Relaxed structures from a DFT study of interstitial H in a stack of orthorhombic Hf0.5Zr0.5O2 between W(001) electrodes

They can include metastable forms and reference structures, such as a clean host or a free molecule. Learned potentials proposed many of the starting structures, and made any amorphous part.

A periodic cell (HHf30O120W78Zr30), relaxed in r2SCAN:
259
Lattice="11.3919 0 0 0.3881 11.6729 0 0.2704 -0.4301 26.0584" pbc="T T T"
W 10.192 6.908 0.034
W 10.86 2.378 0.081
W 3.95 3.281 0.096
W 8.285 4.199 0.059
W 9.471 11.418 0.053
W 8.674 1.977 1.43
W 10.544 4.672 1.431
W 9.802 9.135 1.449
W 2.796 10.009 1.435
W 7.237 10.932 1.431
W 11.262 0.159 1.458
W 4.227 1.078 1.538
W 1.7 2.872 1.464
W 6.134 3.767 1.458
W 3.585 5.519 1.512
W 7.977 6.474 1.458
W 0.982 7.373 1.47
W 5.425 8.288 1.505
W 2.069 0.612 3.103
W 6.475 1.523 3.063
W 10.892 2.426 3.093
W 3.904 3.316 3.134
W 8.329 4.223 3.104
W 1.331 5.096 3.066
W 5.774 6.019 3.082
W 10.168 6.909 3.096
W 3.195 7.781 3.065
W 7.612 8.699 3.093
W 0.628 9.586 3.101
W 5.016 10.478 3.061
W 9.455 11.379 3.082
W 7.241 10.952 4.535
W 11.282 0.17 4.601
W 4.279 1.063 4.61
W 8.69 1.981 4.588
W 1.719 2.865 4.606
W 6.119 3.777 4.598
W 10.507 4.666 4.605
W 3.54 5.552 4.643
W 7.96 6.473 4.642
W 0.985 7.336 4.631
W 2.832 10.033 4.597
W 5.401 8.237 4.65
W 9.833 9.14 4.662
W 6.521 1.582 6.211
W 10.894 2.429 6.197
W 1.287 5.034 6.212
W 5.751 5.952 6.206
W 3.172 7.783 6.21
W 7.634 8.775 6.24
W 0.686 9.616 6.229
W 5.019 10.441 6.193
W 9.443 11.39 6.159
W 2.085 0.593 6.278
W 3.91 3.339 6.276
W 8.269 4.231 6.263
W 10.145 6.854 6.259
W 7.213 11.038 7.475
W 4.338 1.077 7.598
W 11.193 0.169 7.683
W 8.91 2.016 7.694
W 1.694 2.837 7.673
W 6.05 3.799 7.742
W 10.357 4.636 7.741
W 0.938 7.324 7.71
W 2.928 9.974 7.701
W 3.437 5.609 7.823
W 7.905 6.788 7.815
W 5.399 7.89 7.831
H 9.959 10.874 7.902
W 10.192 8.946 7.961
O 9.846 1.006 9.323
O 1.93 6.165 9.28
O 4.42 6.874 9.297
O 7.259 11.113 9.38
O 4.402 0.942 9.605
O 0.854 2.445 9.645
Hf 2.336 0.722 9.726
O 6.041 3.387 9.734
O 10.962 4.799 9.742
O 3.15 10.324 9.675
O 9.693 9.651 9.841
Hf 7.724 9.179 9.943
Hf 6.343 1.321 10.224
Hf 9.11 5.958 10.201
Hf 10.258 2.831 10.325
Hf 1.727 4.276 10.268
Hf 5.496 5.284 10.353
Hf 4.261 8.793 10.384
Hf 11.016 11.124 10.534
Hf 0.929 7.491 10.56
O 3.566 4.651 11.223
O 6.058 9.201 11.255
O 1.117 -0.072 11.379
O 2.602 2.146 11.421
O 7.914 2.219 11.409
O 10.511 6.912 11.406
O 11.803 9.267 11.425
O 7.364 5.863 11.451
O 9.366 4.335 11.562
O 2.658 8.117 11.58
O 7.435 11.447 11.647
O 4.931 6.928 11.673
O 10.404 1.331 11.814
O 8.315 8.353 11.837
O 0.435 3.548 11.912
O 1.399 5.898 11.877
O 5.226 1.38 12.065
O 3.949 10.393 12.086
O 5.735 4.159 12.246
O 9.943 10.683 12.285
Zr 0.959 1.67 12.686
Zr 4.109 2.945 12.655
Zr 7.664 3.949 12.734
Zr 6.585 7.583 12.729
Zr 2.082 9.965 12.714
Zr 8.493 0.674 12.777
Zr 10.996 5.212 12.847
Zr 3.305 6.293 12.766
Zr 10.115 8.708 12.751
Zr 5.764 11.031 12.758
O 5.952 9.253 13.935
O 1.064 -0.059 13.954
O 2.612 2.097 13.996
O 7.939 2.323 14.045
O 3.416 4.605 13.965
O 10.402 6.958 13.964
O 0.552 9.101 14.012
O 7.085 -0.213 14.131
O 9.465 4.466 14.056
O 5.013 6.756 14.119
O 2.553 7.312 14.423
O 11.546 2.633 14.472
O 7.057 4.987 14.534
O 7.743 7.567 14.476
O 4.631 0.238 14.578
O 9.755 0.609 14.583
O 5.237 2.911 14.613
O 0.792 5.251 14.564
O 9.503 9.542 14.613
O 3.19 9.883 14.595
Hf 2.735 0.217 15.307
Hf 6.306 1.358 15.346
Hf 9.679 2.575 15.315
Hf 1.873 3.639 15.297
Hf 5.155 4.897 15.299
Hf 8.742 6.011 15.317
Hf 0.672 7.288 15.295
Hf 4.27 8.331 15.327
Hf 7.585 9.607 15.301
Hf 11.193 10.689 15.251
O 0.926 -0.264 16.537
O 2.474 1.907 16.539
O 3.378 4.414 16.537
O 10.31 6.743 16.473
O 5.805 9.08 16.525
O 7.854 2.09 16.587
O 9.374 4.261 16.571
O 4.908 6.582 16.647
O 11.833 8.926 16.628
O 7.315 11.242 16.595
O 0.715 3.654 17.033
O 8.23 8.628 17.034
O 10.058 10.689 16.982
O 5.186 1.346 17.098
O 10.314 1.663 17.057
O 5.831 3.999 17.1
O 7.642 6.016 17.108
O 1.352 6.327 17.056
O 3.128 8.341 17.06
O 3.737 10.978 17.095
Zr 8.621 0.52 17.825
Zr 11.003 5.188 17.761
Zr 10.08 8.7 17.826
Zr 0.806 1.588 17.852
Zr 4.109 2.888 17.875
Zr 7.7 3.969 17.877
Zr 3.201 6.341 17.89
Zr 6.527 7.554 17.868
Zr 2.039 9.876 17.898
Zr 5.622 11.005 17.85
O 10.419 6.97 18.964
O 7.047 -0.153 19.101
O 1.171 -0.048 19.118
O 2.569 2.196 19.1
O 9.53 4.46 19.129
O 3.543 4.664 19.102
O 5.949 9.34 19.11
O 7.987 2.315 19.183
O 5.081 6.87 19.273
O 0.563 9.164 19.357
O 9.452 9.792 19.439
O 9.8 0.606 19.504
O 0.857 5.261 19.532
O 4.658 0.323 19.617
O 11.516 2.612 19.571
O 7.841 7.672 19.568
O 3.344 9.839 19.614
O 5.28 2.91 19.686
O 7.066 4.971 19.663
O 2.644 7.308 19.662
Hf 0.668 7.218 20.236
Hf 8.838 6.086 20.319
Hf 7.602 9.68 20.252
Hf 2.823 0.059 20.449
Hf 6.439 1.346 20.428
Hf 9.655 2.563 20.414
Hf 1.79 3.643 20.355
Hf 5.145 5.011 20.374
Hf 4.348 8.366 20.621
Hf 11.12 10.754 20.571
O 10.411 6.7 21.434
O 2.534 1.827 21.642
O 3.282 4.44 21.648
O 7.553 11.194 21.602
O 9.46 4.322 21.73
O 6.181 8.93 21.718
O 1.466 11.216 21.687
O 7.939 2.207 21.779
O 10.296 1.037 21.876
O 4.854 6.521 21.893
O 10.409 9.562 21.926
O 0.566 3.427 22.029
O 5.788 3.903 22.026
O 7.677 6.263 22.021
O 1.319 6.439 21.995
O 5.258 1.193 22.116
O 4.103 10.787 22.101
O 3.11 8.284 22.276
Zr 4.158 2.789 22.552
Zr 7.605 4.306 22.728
Zr 0.783 1.347 22.756
Zr 11.179 5.314 22.78
Zr 3.057 6.297 23.041
Zr 6.025 10.963 22.981
Zr 6.413 7.417 23.346
Zr 8.881 1.224 23.506
Zr 2.856 9.876 23.631
Zr 10.198 8.926 23.926
O 6.951 0.649 24.037
O 1.516 5.046 24
O 8.048 8.464 23.978
O 0.928 9.213 24.025
O 1.932 0.29 24.104
O 6.593 5.433 24.139
O 10.363 6.63 24.107
O 5.198 9.375 24.116
O 9.772 11.003 24.102
O 10.852 1.892 24.21
O 8.498 3.253 24.212
O 3.813 3.316 24.342
W 6.459 0.793 25.922
W 1.758 5.013 25.91
W 5.165 10.195 25.936
W 2.424 0.088 26.039
W 5.988 5.81 25.965
W 3.628 7.111 25.981
W 7.838 8.252 26.036
W 0.918 9.176 26.044

A periodic cell (HHf30O120W78Zr30), relaxed in r2SCAN:
259
Lattice="11.3919 0 0 0.3881 11.6729 0 0.2704 -0.4301 26.0584" pbc="T T T"
W 10.229 6.847 0.027
W 10.903 2.335 0.086
W 3.977 3.233 0.089
W 8.313 4.157 0.058
W 9.502 11.375 0.057
W 8.709 1.932 1.423
W 10.578 4.617 1.439
W 9.842 9.093 1.428
W 2.839 9.967 1.442
W 7.281 10.892 1.438
W 11.297 0.12 1.455
W 1.738 2.831 1.47
W 6.167 3.72 1.469
W 3.617 5.469 1.509
W 8.012 6.429 1.457
W 1.022 7.336 1.452
W 5.471 8.254 1.495
W 4.263 1.039 1.554
W 2.106 0.57 3.103
W 6.516 1.472 3.069
W 10.925 2.372 3.111
W 3.94 3.273 3.131
W 8.36 4.165 3.103
W 1.367 5.047 3.061
W 5.811 5.967 3.075
W 10.205 6.861 3.07
W 3.244 7.738 3.052
W 7.654 8.65 3.097
W 0.67 9.545 3.094
W 5.068 10.44 3.056
W 9.493 11.328 3.103
W 11.317 0.121 4.605
W 4.323 1.023 4.613
W 8.725 1.908 4.583
W 1.749 2.808 4.614
W 6.148 3.715 4.625
W 10.542 4.604 4.618
W 3.588 5.507 4.643
W 7.989 6.403 4.633
W 1.038 7.303 4.588
W 5.454 8.197 4.636
W 9.864 9.097 4.634
W 2.879 9.996 4.593
W 7.298 10.892 4.567
W 6.538 1.489 6.215
W 8.317 4.116 6.239
W 1.327 4.99 6.198
W 5.789 5.93 6.217
W 10.214 6.841 6.16
W 3.223 7.742 6.172
W 0.738 9.555 6.229
W 5.077 10.425 6.169
W 2.141 0.571 6.276
W 10.913 2.352 6.26
W 3.943 3.282 6.263
W 7.658 8.654 6.287
W 9.508 11.329 6.258
W 7.264 10.914 7.519
W 4.369 1.041 7.624
W 1.056 7.23 7.645
W 11.323 0.061 7.682
W 8.793 1.927 7.654
W 1.721 2.831 7.675
W 3.048 9.945 7.702
W 6.01 3.829 7.784
W 10.326 4.835 7.793
W 3.509 5.563 7.843
W 7.995 6.321 7.816
W 5.325 8.009 7.794
W 10.141 8.893 7.777
O 1.996 6.192 9.257
O 4.467 6.864 9.266
H 11.483 -0.095 9.477
O 7.634 10.973 9.455
O 4.424 0.854 9.602
O 0.861 2.445 9.584
O 8.567 1.57 9.682
O 11.002 4.79 9.701
Hf 7.549 8.877 9.717
O 9.595 9.224 9.656
O 3.058 10.293 9.66
Hf 9.797 11.261 9.702
Hf 2.325 0.702 9.792
O 6.036 3.371 9.774
Hf 10.257 2.865 10.245
Hf 6.389 1.343 10.299
Hf 1.741 4.26 10.335
Hf 5.484 5.287 10.386
Hf 4.281 8.794 10.414
Hf 8.945 6.103 10.472
Hf 0.953 7.491 10.548
O 3.58 4.728 11.199
O 6.136 9.143 11.211
O 2.535 2.365 11.343
O 10.593 6.888 11.404
O 1.362 0.046 11.533
O 9.253 4.298 11.46
O 0.44 9.216 11.472
O 7.247 5.815 11.585
O 8.361 8.034 11.599
O 2.659 8.098 11.556
O 6.894 -0.155 11.695
O 4.92 6.981 11.661
O 10.293 1.485 11.784
O 7.54 2.244 11.796
O 9.743 10.717 11.825
O 0.359 3.586 11.863
O 1.42 5.882 11.867
O 5.017 1.381 12.039
O 3.997 10.264 12.044
O 5.644 4.217 12.347
Zr 10.131 8.83 12.577
Zr 0.853 1.688 12.657
Zr 4.05 2.988 12.66
Zr 6.569 7.634 12.722
Zr 2.032 10.023 12.652
Zr 8.492 0.665 12.79
Zr 7.594 3.963 12.832
Zr 3.301 6.336 12.761
Zr 5.678 11.112 12.811
Zr 10.995 5.238 12.873
O 10.389 7.031 13.925
O 5.962 9.297 13.93
O 1 -0.028 14.002
O 2.554 2.112 13.967
O 9.426 4.539 14.023
O 3.355 4.643 13.982
O 0.507 9.167 13.998
O 5.003 6.796 14.109
O 7.049 -0.141 14.154
O 7.957 2.363 14.197
O 2.533 7.361 14.412
O 7.754 7.622 14.44
O 9.447 9.696 14.383
O 9.78 0.636 14.513
O 11.511 2.711 14.46
O 4.604 0.296 14.622
O 5.206 2.94 14.648
O 7.036 5.022 14.64
O 0.764 5.298 14.568
O 3.191 9.936 14.568
Hf 11.194 10.721 15.233
Hf 2.689 0.249 15.298
Hf 9.675 2.604 15.336
Hf 1.854 3.659 15.286
Hf 5.119 4.927 15.301
Hf 8.732 6.072 15.306
Hf 0.639 7.344 15.254
Hf 4.251 8.379 15.311
Hf 7.594 9.664 15.271
Hf 6.31 1.414 15.38
O 2.459 1.942 16.53
O 3.353 4.449 16.547
O 10.302 6.785 16.461
O 5.793 9.115 16.513
O 0.907 -0.24 16.565
O 9.374 4.297 16.558
O 4.896 6.615 16.64
O 11.807 8.962 16.613
O 7.298 11.269 16.603
O 7.843 2.112 16.668
O 9.987 10.69 16.916
O 10.31 1.65 17.048
O 0.695 3.671 17.033
O 1.336 6.364 17.047
O 3.116 8.371 17.05
O 8.237 8.642 16.978
O 5.184 1.377 17.142
O 5.812 4.039 17.128
O 7.654 6.051 17.137
O 3.715 11.014 17.102
Zr 10.999 5.221 17.742
Zr 8.611 0.524 17.838
Zr 6.516 7.585 17.844
Zr 10.067 8.716 17.817
Zr 5.605 11.029 17.842
Zr 0.8 1.608 17.856
Zr 4.099 2.921 17.872
Zr 7.698 3.997 17.874
Zr 3.184 6.36 17.874
Zr 2.034 9.896 17.895
O 10.417 6.991 18.958
O 7.038 -0.134 19.108
O 1.152 -0.031 19.145
O 2.564 2.209 19.096
O 9.531 4.479 19.121
O 3.53 4.687 19.109
O 5.946 9.358 19.103
O 7.981 2.341 19.214
O 5.089 6.884 19.265
O 0.559 9.18 19.349
O 9.453 9.832 19.419
O 9.807 0.624 19.501
O 0.853 5.278 19.526
O 7.854 7.702 19.548
O 4.659 0.332 19.635
O 11.515 2.632 19.575
O 3.343 9.854 19.608
O 5.259 2.928 19.711
O 7.07 4.98 19.681
O 2.644 7.326 19.657
Hf 0.667 7.233 20.227
Hf 7.601 9.699 20.242
Hf 1.793 3.661 20.346
Hf 8.834 6.106 20.305
Hf 2.827 0.072 20.443
Hf 6.436 1.368 20.429
Hf 9.653 2.582 20.415
Hf 5.147 5.025 20.369
Hf 4.353 8.376 20.602
Hf 11.133 10.776 20.56
O 10.409 6.712 21.43
O 2.537 1.837 21.635
O 7.567 11.203 21.605
O 9.468 4.332 21.726
O 3.28 4.458 21.656
O 6.192 8.939 21.709
O 1.48 11.2 21.713
O 7.95 2.211 21.796
O 10.31 1.034 21.874
O 4.863 6.533 21.889
O 10.414 9.566 21.913
O 0.572 3.435 22.032
O 5.792 3.92 22.034
O 7.683 6.273 22.017
O 1.319 6.455 21.989
O 5.273 1.205 22.131
O 4.116 10.8 22.094
O 3.119 8.294 22.265
Zr 4.163 2.797 22.543
Zr 7.616 4.309 22.721
Zr 0.793 1.356 22.755
Zr 11.188 5.317 22.764
Zr 3.062 6.304 23.022
Zr 6.037 10.965 22.972
Zr 6.419 7.422 23.338
Zr 8.892 1.213 23.506
Zr 2.842 9.904 23.587
Zr 10.208 8.917 23.891
O 6.969 0.629 24.041
O 1.526 5.05 23.993
O 8.067 8.449 23.972
O 0.933 9.202 24.008
O 1.954 0.314 24.103
O 6.617 5.439 24.136
O 10.377 6.62 24.111
O 5.219 9.363 24.102
O 9.791 10.984 24.104
O 10.863 1.873 24.217
O 8.512 3.247 24.208
O 3.813 3.277 24.346
W 6.478 0.755 25.928
W 1.771 4.973 25.902
W 5.18 10.169 25.918
W 2.469 0.034 26.026
W 6.017 5.772 25.966
W 3.662 7.063 25.983
W 7.873 8.234 26.038
W 0.98 9.157 26.028
